Relaxed structures: amorphous Si63H37 at 1.832 g/cm³

A learned potential made each cell by melting and quenching, and DFT then relaxed it at 0 K.

A cell of the glass, at a fixed density (H50Si85), relaxed in r2SCAN+rVV10:
135
Lattice="13.0246 0 0 0 13.0246 0 0 0 13.0246" pbc="T T T"
Si 8.514 5.758 0.018
Si 2.517 0.439 0.201
H 11.596 5.873 0.197
Si 2.936 7.698 0.204
Si 0.194 0.367 0.401
Si 8.559 2.493 0.363
Si 12.694 2.603 0.633
H 12.909 8.57 0.753
H 0.591 5.365 0.851
H 7.374 5.408 0.918
Si 4.837 3.446 0.961
Si 2.59 9.884 0.961
Si 10.515 5.406 1.112
Si 5.864 10.704 1.207
Si 6.098 8.386 1.251
Si 10.585 3.061 1.356
Si 7.922 12.011 1.465
Si 10.178 9.191 1.599
Si 0.483 9.415 1.829
Si 0.776 4.278 1.863
Si 12.556 11.674 1.939
Si 6.902 2.842 2.011
Si 3.045 4.323 2.228
Si 8.144 8.272 2.212
Si 2.975 6.685 2.298
Si 10.139 11.417 2.279
Si 2.988 0.071 2.431
H 8.399 6.817 2.476
Si 3.886 10.966 2.593
Si 7.228 0.689 2.867
Si 5.016 7.433 3.07
Si 10.816 6.033 3.304
Si 1.154 7.67 3.426
Si 10.888 2.435 3.608
Si 1.01 12.547 3.558
Si 0.006 5.612 3.72
Si 10.642 8.271 3.745
Si 7.48 3.923 4.074
H 4.813 8.488 4.113
Si 9.084 1.104 4.246
Si 3.841 1.213 4.304
Si 3.169 3.429 4.35
Si 6.083 5.798 4.398
Si 9.802 4.343 4.499
Si 8.461 8.74 4.482
Si 9.996 12.033 4.545
Si 12.899 1.346 4.621
H 11.751 8.851 4.561
Si 2.495 10.911 4.584
Si 5.971 0.484 4.808
H 5.416 10.432 5.328
H 2.946 0.674 5.378
H 3.16 6.207 5.382
Si 1.76 8.834 5.356
Si 4.179 5.124 5.535
Si 7.439 2.085 5.638
Si 1.314 2.917 5.701
Si 8.487 10.718 5.661
H 3.2 11.548 5.731
Si 7.086 7.351 5.753
Si 12.995 4.803 5.95
Si 6.286 11.483 5.921
Si 11.768 12.767 5.874
H 2.884 8.238 6.125
H 5.984 8.277 6.171
H 0.6 9.006 6.281
H 12.715 11.696 6.318
Si 10.739 4.452 6.641
H 9.164 10.336 6.927
H 10.563 7.611 7.065
H 5.898 11.644 7.348
Si 2.596 2.737 7.734
Si 4.325 4.407 7.726
Si 7.783 6.462 7.748
H 2.049 6.626 7.663
H 3.845 12.786 7.731
Si 10.7 0.502 7.78
Si 10.092 6.382 7.774
Si 7.726 2.536 7.918
Si 0.786 5.877 7.861
H 9.427 12.76 7.865
H 1.44 12.946 7.917
Si 10.059 2.751 8.148
H 7.92 9.525 8.321
Si 2.733 0.506 8.371
Si 6.601 4.532 8.355
H 12.812 6.808 8.446
H 3.727 5.435 8.631
H 7.436 7.559 8.669
H 11.622 0.015 8.84
H 7.848 11.875 8.828
H 4.98 1.664 8.936
Si 1.14 3.914 9.117
H 4.61 10.469 9.117
H 12.887 3.144 9.172
H 10.579 6.447 9.178
H 5.114 6.997 9.428
Si 7.733 10.509 9.413
H 1.149 11.059 9.362
H 10.638 10.25 9.559
Si 6.268 1.745 9.687
H 2.841 0.344 9.849
H 12.314 8.613 9.804
H 9.594 0.427 10.002
Si 5.607 10.091 10.164
H 2.124 7.185 10.277
H 12.828 1.008 10.448
Si 10.471 3.498 10.352
H 11.386 4.67 10.412
H 1.649 4.105 10.502
Si 5.756 7.827 10.482
Si 6.45 3.933 10.586
H 7.203 7.506 10.592
Si 9.68 10.431 10.703
Si 0.795 11.064 10.813
H 11.122 2.394 11.102
H 3.792 2.497 11.196
Si 12.803 8.972 11.175
Si 9.992 12.676 11.215
Si 12.388 12.915 11.333
Si 6.047 0.414 11.623
Si 8.529 3.973 11.571
H 3.635 4.854 11.588
Si 1.352 7.278 11.558
H 0.64 5.982 11.728
H 10.251 7.584 11.871
Si 5.05 11.334 12.02
Si 5.011 4.909 12.187
Si 2.705 11.382 12.221
H 0.039 3.09 12.29
Si 10.7 8.948 12.267
Si 4.24 1.791 12.437
H 8.244 7.114 12.515
Si 8.216 0.33 12.634
Si 5.087 7.205 12.558

A cell of the glass, at a fixed density (H50Si85), relaxed in r2SCAN+rVV10:
135
Lattice="13.0246 0 0 0 13.0246 0 0 0 13.0246" pbc="T T T"
H 3.848 3.746 0.014
Si 1.581 7.877 0.022
Si 8.197 6.211 0.078
H 11.165 11.648 0.182
Si 10.467 5.877 0.33
Si 4.043 0.478 0.396
H 1.765 9.306 0.409
Si 3.703 7.075 0.545
Si 7.216 8.232 0.499
H 7.114 0.857 0.632
H 4.446 10.373 0.673
Si 8.409 1.498 1.005
Si 5.291 11.563 1.026
H 12.546 0.502 1.268
H 11.147 2.806 1.303
Si 6.68 4.977 1.339
H 10.816 8.844 1.278
H 9.041 10.23 1.569
H 1.79 11.237 1.576
Si 10.439 4.033 1.783
Si 0.332 7.101 1.829
Si 11.078 7.499 1.848
H 0.58 5.639 1.931
H 6.92 8.589 1.924
H 11.381 10.892 1.988
H 0.908 3.661 2.164
Si 3.592 1.734 2.29
Si 8.158 3.41 2.293
Si 9.967 11.011 2.43
H 4.696 2.7 2.539
Si 9.339 0.193 2.665
Si 0.022 0.583 2.675
Si 1.426 2.464 2.884
Si 4.003 7.348 2.866
Si 1.561 11.846 2.925
H 0.832 7.702 3.214
Si 6.05 6.191 3.258
H 3.014 6.382 3.46
Si 5.084 11.216 3.475
H 8.161 0.104 3.58
Si 3.525 12.929 3.706
Si 11.233 4.781 3.834
H 12.684 5.143 3.904
Si 10.172 6.897 3.929
Si 11.131 0.852 4.02
Si 3.808 9.287 4.234
Si 7.269 2.76 4.398
H 4.307 3.887 4.447
Si 7.874 7.189 4.41
Si 9.951 10.338 4.632
Si 1.651 10.29 4.664
Si 5.66 4.43 4.751
Si 0.431 8.355 5.002
Si 1.665 2.701 5.22
Si 10.999 2.887 5.166
Si 7.902 9.43 5.226
Si 11.193 8.5 5.305
Si 6.518 11.287 5.284
H 7.423 12.472 5.269
H 2.593 3.818 5.554
Si 2.704 0.687 5.731
Si 10.524 12.32 5.714
Si 8.898 2.82 6.093
Si 4.027 7.793 6.145
H 11.842 5.961 6.184
H 5.394 2.21 6.416
H 1.523 5.712 6.502
Si 1.511 11.859 6.455
Si 12.831 3.023 6.609
Si 5.446 5.881 6.581
Si 1.742 7.182 6.554
Si 7.688 6.435 6.66
H 3.731 0.899 6.791
H 0.015 4.45 6.938
Si 9.092 0.697 7.149
Si 12.252 11.853 7.244
Si 8.218 8.581 7.403
Si 9.114 4.745 7.459
Si 11.122 6.012 7.482
Si 5.655 11.375 7.497
Si 10.531 8.266 7.783
Si 5.732 2.313 7.864
H 6.781 3.374 7.898
Si 3.275 11.423 7.966
H 2.6 3.064 8.12
Si 6.928 0.242 8.324
Si 4.376 8.058 8.423
Si 12.215 9.8 8.359
H 12.071 5.573 8.536
Si 11 0.433 8.57
H 0.888 0.988 8.607
Si 0.909 8.198 8.596
Si 12.777 1.948 8.707
Si 4.537 5.705 8.783
Si 6.281 9.406 8.841
Si 3.836 3.43 8.873
Si 2.752 9.472 9.161
H 9.498 11.089 9.637
Si 8.778 4.3 9.728
H 7.807 3.186 9.907
Si 3.264 12.761 9.893
H 4.56 0.442 10.109
H 2.17 0.7 10.129
Si 10.233 8.073 10.171
H 3.632 3.058 10.302
Si 9.839 12.401 10.307
H 10.037 3.851 10.387
Si 7.982 8.326 10.364
H 0.944 4.367 10.54
H 11.678 5.301 10.469
H 0.92 10.953 10.469
Si 7.608 0.108 10.625
Si 12.648 10.184 10.64
Si 0.243 3.064 10.73
Si 7.722 6.052 10.847
H 10.73 9.313 10.844
Si 5.452 5.93 10.955
Si 0.331 7.921 11.012
Si 5.387 10.069 10.998
Si 3.176 10.757 11.021
H 7.459 1.473 11.191
Si 11.488 6.496 11.311
H 1.159 2.156 11.475
H 12.052 3.253 11.564
H 12.501 0.015 11.776
Si 11.532 11.901 11.8
Si 5.305 8.011 12.147
Si 8.312 9.752 12.242
Si 6.817 11.488 12.164
H 4.836 1.218 12.397
H 2.573 10.62 12.364
H 9.753 9.99 12.477
H 2.758 0.051 12.798
H 9.248 1.686 12.814
Si 4.694 4.979 12.994

A cell of the glass, at a fixed density (H50Si85), relaxed in r2SCAN+rVV10:
135
Lattice="13.0246 0 0 0 13.0246 0 0 0 13.0246" pbc="T T T"
Si 10.112 4.356 0.119
H 11.038 0.801 0.302
Si 3.972 5.868 0.362
Si 2.639 12.38 0.437
Si 10.58 9.786 0.478
H 9.919 2.995 0.694
Si 7.683 7.085 0.728
H 12.598 11.914 0.652
Si 6.234 11.109 0.769
H 8.41 0.281 0.976
H 2.313 0.583 1.219
Si 0.518 6.184 1.477
Si 9.717 7.839 1.479
Si 11.181 5.922 1.562
Si 0.843 8.518 1.681
Si 3.163 9.002 1.737
Si 4.634 2.775 1.848
H 8.137 4.292 1.796
Si 4.056 11.137 1.776
H 5.179 1.389 1.876
Si 8.07 12.16 1.867
Si 2.283 2.731 2.146
Si 10.186 11.235 2.272
H 11.037 12.464 2.308
Si 7.48 5.445 2.503
Si 3.736 5.783 2.715
Si 1.639 4.799 3.045
H 0.255 11.234 3.002
H 4.021 11.829 3.091
Si 5.51 4.416 3.267
H 12.991 1.035 3.457
Si 12.969 9.852 3.488
H 2.032 12.821 3.478
Si 1.448 1.155 3.609
H 6.115 0.742 3.694
H 11.276 3.639 3.737
Si 3.536 7.82 3.739
Si 11.177 5.137 3.778
Si 9.286 8.175 3.775
Si 7.342 12.952 3.911
Si 10.701 10.019 4.194
Si 9.01 5.864 4.333
H 10.163 1.074 4.535
H 5.11 10.928 4.539
H 8.424 2.67 4.719
Si 0.308 5.549 4.822
Si 7.401 8.931 4.871
Si 6.518 11.075 4.988
Si 8.819 1.289 5.134
Si 5.321 7.958 5.223
Si 1.759 7.392 5.293
H 5.066 0.981 5.52
Si 5.728 4.149 5.548
H 3.183 11.781 5.51
H 0.427 12.442 5.502
Si 0.867 9.476 5.608
H 11.912 1.227 5.743
Si 2.19 1.983 5.672
Si 4.468 2.262 5.966
H 1.419 3.165 6.108
H 0.263 4.795 6.109
Si 7.93 4.849 6.209
Si 10.792 11.154 6.325
Si 12.333 12.962 6.344
H 10.829 6.521 6.47
Si 2.7 10.747 6.472
H 1.997 0.901 6.683
Si 5.023 6.106 6.669
H 8.877 3.877 6.839
H 6.585 0.403 6.906
Si 8.257 8.343 6.978
Si 4.363 9.113 7.032
Si 6.696 11.947 7.104
Si 12.111 9.439 7.2
Si 3.027 7.211 7.266
Si 10.5 7.702 7.32
Si 9.115 1.076 7.516
Si 7.094 6.454 7.695
Si 8.994 11.76 7.749
H 10.44 1.713 7.825
H 4.772 2.109 7.816
H 7.98 9.463 7.916
H 2.094 2.813 8.246
H 6.013 4.048 8.234
H 11.761 4.066 8.216
H 12.664 6.859 8.167
Si 0.217 0.281 8.495
Si 1.801 11.587 8.452
H 10.383 7.189 8.714
Si 5.683 2.794 8.977
Si 0.521 9.742 9.015
H 7.273 6.083 9.124
Si 5.558 11.507 9.055
Si 5.463 9.172 9.221
Si 7.68 1.654 9.305
Si 1.138 2.332 9.287
Si 2.004 7.88 9.284
Si 12.637 4.154 9.426
Si 0.203 6.469 9.508
H 12.231 12.834 9.491
Si 8.745 10.971 10.014
Si 3.447 11.413 10.064
H 8.483 2.509 10.239
H 3.876 4.892 10.221
Si 7.149 12.633 10.347
H 8.316 7.808 10.397
Si 7.442 9.011 10.517
Si 4.37 3.57 10.739
H 10.575 7.837 10.728
Si 3.567 9.015 10.661
H 8.274 5.574 10.808
H 11.139 1.206 10.945
Si 2.593 2.12 11.145
Si 12.75 10.402 11.121
H 1.601 5.835 11.347
Si 11.764 7.099 11.258
Si 11.551 4.759 11.413
Si 10.516 11.134 11.517
Si 3.729 0.101 11.607
H 0.327 0.364 11.954
Si 10.447 0.434 12.018
H 9.031 0.879 12.009
H 12.867 4.696 12.116
Si 8.202 5.366 12.28
Si 5.976 12.947 12.288
H 6.965 4.353 12.545
Si 0.548 12.033 12.554
Si 1.786 5.331 12.738
Si 4.256 8.151 12.789
Si 12.565 8.775 12.762
Si 6.499 8.933 12.774
Si 5.229 3.952 12.901
H 6.439 1.145 13.005
H 0.033 2.628 12.991
Si 1.48 3.006 13.004

A cell of the glass, at a fixed density (H50Si85), relaxed in r2SCAN+rVV10:
135
Lattice="13.0246 0 0 0 13.0246 0 0 0 13.0246" pbc="T T T"
Si 10.275 6.374 0.044
H 6.011 3.517 0.097
Si 9.225 2.873 0.205
Si 9.63 10.086 0.345
Si 0.63 0.859 0.369
H 2.531 10.809 0.423
Si 3.997 10.998 0.381
Si 2.817 1.711 0.495
Si 1.313 7.147 0.652
H 0.608 10.593 0.654
Si 4.556 0.202 0.824
Si 10.925 11.91 0.811
Si 1.222 4.787 0.934
H 2.703 7.65 0.879
Si 7.409 10.197 1.092
Si 10.05 1.006 1.349
Si 7.292 7.936 1.382
Si 10.662 8.204 1.425
H 4.578 10.097 1.417
Si 10.106 4.612 1.498
H 6.008 7.248 1.698
H 4.219 4.155 1.8
Si 12.242 1.714 1.983
Si 2.898 3.489 2.027
Si 12.321 4.016 1.979
Si 12.877 8.173 2.17
H 0.212 9.598 2.34
H 1.359 11.192 2.639
H 7.264 2.342 2.684
Si 7.179 11.603 2.882
Si 8.98 7.749 2.969
Si 5.352 13.013 2.973
Si 9.114 12.879 3.139
H 2.572 9.158 3.185
Si 11.239 11.862 3.188
Si 9.151 5.492 3.468
H 2.097 6.759 3.659
Si 2.026 10.429 3.735
H 7.864 4.823 3.805
Si 6.606 1.775 3.909
Si 12.629 0.654 3.967
H 5.402 4.666 3.983
Si 0.634 6.902 3.957
Si 12.713 4.819 4.074
H 6.572 7.663 4.269
Si 3.602 12.097 4.256
Si 2.916 2.851 4.371
Si 1.969 0.685 4.778
Si 5.251 3.438 4.821
Si 9.112 9.21 4.798
Si 11.102 10.405 4.972
Si 7.277 10.734 5.023
Si 8.554 0.908 5.103
Si 10.727 5.191 5.15
H 6.056 9.921 5.335
Si 10.86 1.243 5.393
Si 0.354 9.936 5.426
Si 1.275 4.016 5.547
H 4.327 11.865 5.537
H 10.354 3.826 5.614
H 7.104 5.794 5.636
H 3.693 8.293 5.553
Si 6.571 7.182 5.685
H 3.786 5.904 5.811
Si 0.349 7.727 6.11
H 1.859 5.241 6.165
Si 4.345 7.189 6.312
Si 10.907 12.248 6.582
Si 8.286 8.323 6.744
H 3.204 10.099 6.784
Si 8.049 12.208 6.775
Si 6.42 3.676 6.858
Si 11.507 6.508 6.934
H 1.508 7.366 6.974
Si 1.95 12.965 7.04
Si 0.083 11.513 7.091
H 4.711 1.038 7.202
Si 10.931 2.411 7.35
Si 0.157 3.152 7.39
Si 8.79 3.573 7.631
H 5.979 4.928 7.55
H 4.921 11.561 7.644
Si 3.458 11.269 7.665
Si 5.595 1.867 8.087
Si 8.458 10.212 8.075
Si 9.765 7.347 8.212
Si 1.471 1.623 8.535
Si 12.584 5.064 8.457
Si 10.935 0.431 8.64
Si 3.882 7.4 8.586
Si 7.234 0.357 8.74
H 2.661 8.236 8.724
H 8.358 2.692 8.77
H 0.375 8.868 8.861
Si 12.591 10.12 8.989
H 3.099 10.836 9.04
Si 8.941 5.361 9.129
H 0.628 5.892 9.087
H 3.555 6.04 9.118
H 4.762 2.294 9.244
H 2.587 2.276 9.27
Si 10.331 9.373 9.307
H 6.112 4.021 9.544
Si 12.956 0.568 9.841
Si 10.885 4.53 9.995
Si 7.068 9.943 9.97
Si 9.203 0.728 10.113
Si 5.386 8.3 10.151
H 4.676 12.143 10.24
Si 6.161 12.053 10.31
Si 7.086 4.701 10.432
H 1.491 7.53 10.483
H 1.948 11.272 10.665
Si 0.469 11.49 10.657
H 1.616 4.44 10.753
H 4.379 8.88 11.092
Si 10.388 2.55 11.233
H 9.137 12.667 11.155
Si 8.98 9.322 11.263
Si 6.249 6.56 11.432
Si 0.455 7.578 11.543
H 6.829 1.846 11.585
Si 12.641 2.009 11.628
Si 11.956 5.823 11.566
H 12.815 8.914 11.565
H 6.594 12.561 11.632
Si 0.604 4.14 11.815
H 4.475 10.585 12.07
H 3.096 2.333 12.182
Si 7.15 3.155 12.225
Si 8.265 7.311 12.328
H 5.28 6.212 12.515
Si 13.022 11.7 12.91
H 5.681 0.67 13.001
H 6.654 10.759 12.962

A cell of the glass, at a fixed density (H50Si85), relaxed in r2SCAN+rVV10:
135
Lattice="13.0246 0 0 0 13.0246 0 0 0 13.0246" pbc="T T T"
H 7.536 2.566 0.046
Si 12.953 3.924 0.04
H 4.964 5.087 0.079
H 4.965 1.967 0.182
H 2.848 0.829 0.323
H 2.011 8.131 0.417
H 12.094 10.976 0.382
H 9.383 4.785 0.612
H 0.019 7.437 0.675
H 7.909 9.844 0.845
Si 5.182 11.836 0.87
H 6.738 5.898 1.045
Si 2.989 7.216 1.049
H 1.252 9.951 1.045
Si 8.468 8.48 1.103
H 1.096 12.364 1.068
H 6.164 3.63 1.42
H 11.498 8.913 1.408
Si 4.841 8.465 1.61
Si 9.689 4.11 1.908
Si 6.722 7.122 1.894
Si 1.389 11.166 1.896
Si 6.994 12.997 1.874
H 12.3 0.668 2.015
H 8.974 2.807 1.957
Si 2.954 3.633 2.082
Si 12.015 3.832 2.185
Si 10.385 8.81 2.39
H 9.824 0.808 2.516
Si 5.247 3.373 2.561
Si 3.583 11.488 2.599
Si 2.164 5.786 2.695
Si 12.691 1.747 2.968
Si 9.03 12.729 3.146
Si 10.516 10.922 3.41
Si 5.646 1.24 3.472
Si 1.939 2.086 3.455
Si 12.912 5.601 3.49
H 5.597 4.377 3.614
H 2.023 8.765 3.615
Si 4.852 9.815 3.587
H 6.222 10.428 3.571
Si 12.857 11.04 3.651
Si 9.168 5.408 3.758
Si 10.959 7.014 3.833
Si 3.467 0.38 3.891
Si 7.047 6.468 4.13
H 12.945 9.613 4.099
Si 3.003 6.049 4.852
H 7.629 9.548 4.914
Si 2.258 8.267 5.005
Si 12.474 1.428 5.26
Si 8.031 8.171 5.344
Si 8.743 0.548 5.375
Si 6.559 1.392 5.639
Si 9.832 4.223 5.639
Si 0.966 5.081 5.553
Si 0.369 12.294 5.561
Si 1.313 2.804 5.654
Si 5.244 5.728 5.7
H 0.958 8.32 5.722
Si 10.38 10.452 5.68
Si 10.324 8.122 5.799
Si 4.158 9.314 5.82
Si 2.653 12.729 6.011
Si 10.405 1.989 6.14
H 11.016 4.952 6.207
Si 6.079 3.558 6.578
H 0.344 5.737 6.738
Si 8.656 11.584 6.904
Si 4.208 11.334 7.02
Si 6.347 12.438 7.025
Si 11.973 11.403 7.199
Si 8.203 4.168 7.309
Si 5.013 7.716 7.287
Si 2.111 1.508 7.431
Si 7.267 7.947 7.502
H 0.669 8.72 7.73
H 2.265 5.09 7.817
Si 10.552 8.17 8.129
H 12.402 4.662 8.188
Si 9.796 2.736 8.312
Si 12.517 9.409 8.322
H 12.415 2.217 8.41
Si 8.644 9.586 8.395
Si 10.257 12.263 8.618
Si 5.041 3.318 8.662
Si 7.84 5.995 8.685
Si 0.26 1.116 8.991
Si 3.011 4.494 8.964
Si 3.849 1.284 9.097
Si 11.268 4.384 9.1
Si 4.165 11.869 9.348
H 12.803 6.771 9.442
Si 6.447 12.205 9.428
Si 9.998 6.328 9.474
H 10.352 11.135 9.591
Si 4.525 8.277 9.661
H 1.017 11.567 9.744
Si 1.989 2.487 9.752
H 12.823 9.554 9.764
Si 9.593 1.074 9.939
Si 6.183 4.967 10.027
H 6.687 2.214 10.29
Si 4.121 6.076 10.309
H 1.724 7.875 10.271
Si 7.611 10.361 10.312
H 11.826 3.917 10.396
Si 7.336 0.915 10.634
Si 0.609 6.975 10.656
H 10.024 6.743 10.9
Si 3.449 10.084 10.86
H 1.193 5.652 10.994
Si 6.437 8.522 11.123
Si 1.337 11.115 11.126
H 11.247 10.513 11.245
H 6.834 4.506 11.292
H 8.565 10.926 11.326
H 4.254 0.604 11.396
H 2.493 2.751 11.858
H 1.758 12.348 11.859
Si 12.407 10.248 12.144
Si 10.124 1.282 12.25
H 12.281 5.023 12.322
H 12.664 2.644 12.359
H 11.037 7.412 12.44
Si 12.432 7.911 12.433
H 10.472 2.699 12.547
Si 3.699 5.632 12.53
Si 5.081 9.82 12.636
H 11.189 0.393 12.795
H 8.914 7.915 12.825
Si 4.253 0.698 12.882
Si 7.863 1.111 12.948
Si 2.256 3.853 12.907

A cell of the glass, at a fixed density (H50Si86), relaxed in r2SCAN+rVV10:
136
Lattice="13.0744 0 0 0 13.0744 0 0 0 13.0744" pbc="T T T"
Si 10.815 6.964 0.225
Si 10.841 9.31 0.195
Si 3.796 12.435 0.215
Si 8.761 5.88 0.289
Si 4.76 2.866 0.364
Si 3.597 4.967 0.397
H 6.808 8.06 0.549
H 8.939 4.441 0.628
Si 2.963 1.462 0.75
Si 6.013 12.795 0.822
Si 4.021 8.983 0.987
Si 0.627 11.757 1.19
H 5.398 9.428 1.34
H 8.897 12.214 1.274
H 11.884 3.198 1.507
H 6.647 11.633 1.51
Si 7.256 7.083 1.576
Si 2.766 10.911 1.615
Si 1.067 7.71 1.674
Si 3.27 6.907 1.827
Si 0.084 4.248 1.911
Si 6.06 1.75 1.969
Si 10.792 2.083 1.998
Si 12.206 6.368 2.027
Si 11.895 10.5 1.992
H 7.474 2.204 2.107
H 6.068 6.328 2.061
H 9.661 3.02 2.232
H 8.66 9.678 2.233
H 12.936 0.553 2.901
Si 2.592 1.488 3.072
H 7.87 4.871 3.11
Si 8.056 8.631 3.117
H 9.261 12.143 3.054
Si 1.738 12.34 3.199
H 3.65 6.778 3.26
Si 0.222 9.132 3.369
Si 10.647 11.839 3.499
Si 1.06 3.16 3.723
H 4.696 5.16 3.654
Si 11.742 0.878 3.762
H 6.886 9.275 3.777
Si 4.759 1.985 3.886
H 4.745 10.11 3.932
Si 11.733 7.516 4.036
H 8.04 2.872 4.367
Si 7.556 4.288 4.452
Si 5.22 4.161 4.622
Si 9.67 8.334 4.757
Si 1.026 10.819 4.849
H 10.285 5.061 4.974
Si 1.513 4.943 5.174
H 12.122 6.629 5.256
H 8.735 0.142 5.366
Si 12.627 2.358 5.42
H 5.906 7.005 5.381
Si 4.825 9.984 5.416
Si 10.258 10.48 5.357
H 6.31 12.814 5.586
Si 5.335 0.829 5.827
H 6.039 10.699 5.898
Si 9.173 5.062 5.984
H 9.862 2.104 6.102
Si 4.894 7.808 6.145
Si 3.012 6.472 6.175
Si 2.865 10.858 6.303
Si 12.642 5.271 6.426
Si 12.319 10.624 6.428
Si 9.183 12.25 6.405
Si 1.436 1.392 6.519
Si 3.321 0.043 6.69
Si 4.342 4.594 6.746
Si 9.013 7.301 6.75
H 5.944 1.806 6.778
H 7.554 7.602 6.764
Si 2.307 3.512 6.922
Si 9.319 3.026 7.132
H 11.964 0.787 7.276
H 7.933 2.569 7.442
H 8.087 12.09 7.398
Si 11.296 12.536 7.394
Si 1.086 6.806 7.509
H 7.33 5.008 7.699
Si 0.086 8.884 7.89
Si 5.982 5.193 8.312
Si 2.041 10.033 8.332
Si 5.492 7.499 8.447
Si 2.158 0.676 8.642
H 5.283 11.101 8.615
H 11.425 4.348 8.891
Si 9.573 8.219 8.92
H 6.638 8.368 8.852
H 3.095 9.164 8.932
Si 10.62 3.118 9.048
H 7.026 1.078 9.083
Si 1.814 4.045 9.118
H 11.552 1.983 9.279
H 7.914 11.077 9.34
H 0.359 3.843 9.394
Si 2.018 6.288 9.6
Si 10.774 12.068 9.589
Si 11.762 8.27 9.737
H 8.808 7.298 9.823
Si 9.153 10.366 9.761
Si 1.648 11.81 9.756
Si 5.369 11.52 10.048
H 9.967 0.144 10.121
H 9.722 3.247 10.23
Si 3.948 7.43 10.235
Si 6.277 0.592 10.28
Si 2.717 2.255 10.277
Si 6 4.296 10.449
H 10.894 5.225 10.719
H 6.249 10.55 10.76
H 7.422 4.148 10.879
Si 12.707 11.782 10.885
Si 4.918 2.354 11.068
Si 11.687 6.389 11.172
Si 3.386 11.369 11.235
Si 0.829 6.163 11.596
Si 12.43 9.578 11.596
Si 4.872 5.898 11.711
Si 3.303 9.086 11.825
H 10.615 2.016 11.972
H 8.249 5.965 11.969
Si 9.056 10.271 12.12
Si 1.417 2.078 12.225
Si 7.435 0.605 12.258
H 5.886 6.656 12.497
Si 1.161 8.341 12.478
Si 13.048 0.248 12.624
H 7.706 2.036 12.609
H 7.711 9.867 12.636
Si 9.236 12.446 12.922
Si 10.895 0.983 13.013
Si 1.34 4.326 12.971
